Relaxed structures from a DFT study of the aqueous half-reaction [SbOF2(OH)3]²⁻ + 2 H⁺ + 2 e⁻ ⇌ [SbF2(OH)3]²⁻ + H2O

They can include metastable forms and fragments. Learned potentials proposed many of the starting structures.

A dissolved species (2 F, 3 H, 4 O and 1 Sb atoms, charge -2, singlet), relaxed in B3LYP-D4 in a continuum of water:
10
pbc="F F F"
Sb 0.088 0.06 -0.184
F -0.215 -1.861 -0.788
F 0.213 1.94 0.585
O -1.436 -0.235 1.106
O 1.493 0.352 -1.426
O -1.435 0.665 -1.382
O 1.25 -0.623 1.346
H -1.076 -0.587 1.935
H 2.172 -0.634 1.044
H -1.054 0.924 -2.236

A dissolved species (2 F, 3 H, 4 O and 1 Sb atoms, charge -2, singlet), relaxed in B3LYP-D4 in a continuum of water:
10
pbc="F F F"
Sb 0.171 0.334 -0.101
F -0.496 2.213 -0.468
F 1.432 1.227 1.229
O -1.197 0.428 1.378
O 1.474 0.382 -1.481
O 0.661 -1.478 0.69
O -1.35 -0.399 -1.239
H -1.015 -0.515 -2.143
H 1.41 -1.84 0.19
H -1.089 -0.351 1.947

A dissolved species (2 F, 3 H, 4 O and 1 Sb atoms, charge -2, singlet), relaxed in B3LYP-D4 in a continuum of water:
10
pbc="F F F"
Sb -0.05 -0.108 -0.157
F 1.409 -1.425 -0.57
F -0.946 -0.942 -1.78
O 1.196 0.413 1.366
O -0.777 -1.678 0.91
O -1.462 1.119 0.187
O 1 1.036 -1.47
H 0.774 1.138 1.853
H -1.643 -1.412 1.259
H 0.5 1.859 -1.598

A dissolved species with 12 outer waters (2 F, 27 H, 16 O and 1 Sb atoms, charge -2, singlet), relaxed in B3LYP-D4 in a continuum of water:
46
pbc="F F F"
Sb -0.654 -0.228 -0.352
F -1.636 0.367 -2.029
F -1.363 1.511 0.419
O 0.021 -0.727 1.466
O 0.93 0.655 -0.988
O -0.259 -2.008 -1.203
O -2.446 -0.956 0.148
H 0.95 -0.431 1.644
H 0.575 -1.992 -1.73
H -2.391 -1.753 0.733
O 1.677 3.067 -0.458
H 2.378 3.255 -1.099
H 1.362 2.119 -0.664
O -3.997 1.782 -1.851
H -3.142 1.322 -1.977
H -4.294 1.457 -0.973
O 2.121 -2.048 -2.715
H 2.658 -1.705 -1.968
H 1.891 -1.225 -3.204
O -0.196 -4.131 0.447
H 0.602 -4.047 0.99
H -0.174 -3.342 -0.161
O 1.328 0.483 -3.594
H 1.143 0.607 -2.611
H 2.083 1.058 -3.784
O -2.414 -3.178 1.813
H -1.616 -3.596 1.412
H -2.073 -2.671 2.583
O 2.492 2.742 2.12
H 2.242 2.923 1.177
H 3.353 3.169 2.239
O -4.533 0.651 0.683
H -5.313 0.077 0.685
H -3.763 0.037 0.535
O 3.185 -0.572 -0.555
H 3.879 0.007 -0.905
H 2.312 -0.079 -0.724
O -0.964 3.956 -0.755
H 0.01 3.837 -0.732
H -1.276 3.112 -0.371
O 2.608 -0.028 2.106
H 2.61 0.958 2.143
H 2.973 -0.244 1.218
O -1.355 -1.379 3.662
H -0.81 -1.083 2.882
H -0.714 -1.729 4.299
